Relaxed crystal structures

Ca2MgF6 (P312), relaxed in r2SCAN:
{"group": "P312", "cell": {"a": 5.507, "c": 4.767}, "sites": [["Mg", "1a", 0, 0, 0], ["Ca", "1c", "1/3", "2/3", 0], ["Ca", "1f", "2/3", "1/3", 0.5], ["F", "6l", 0.3083, 0.0071, 0.2293]]}
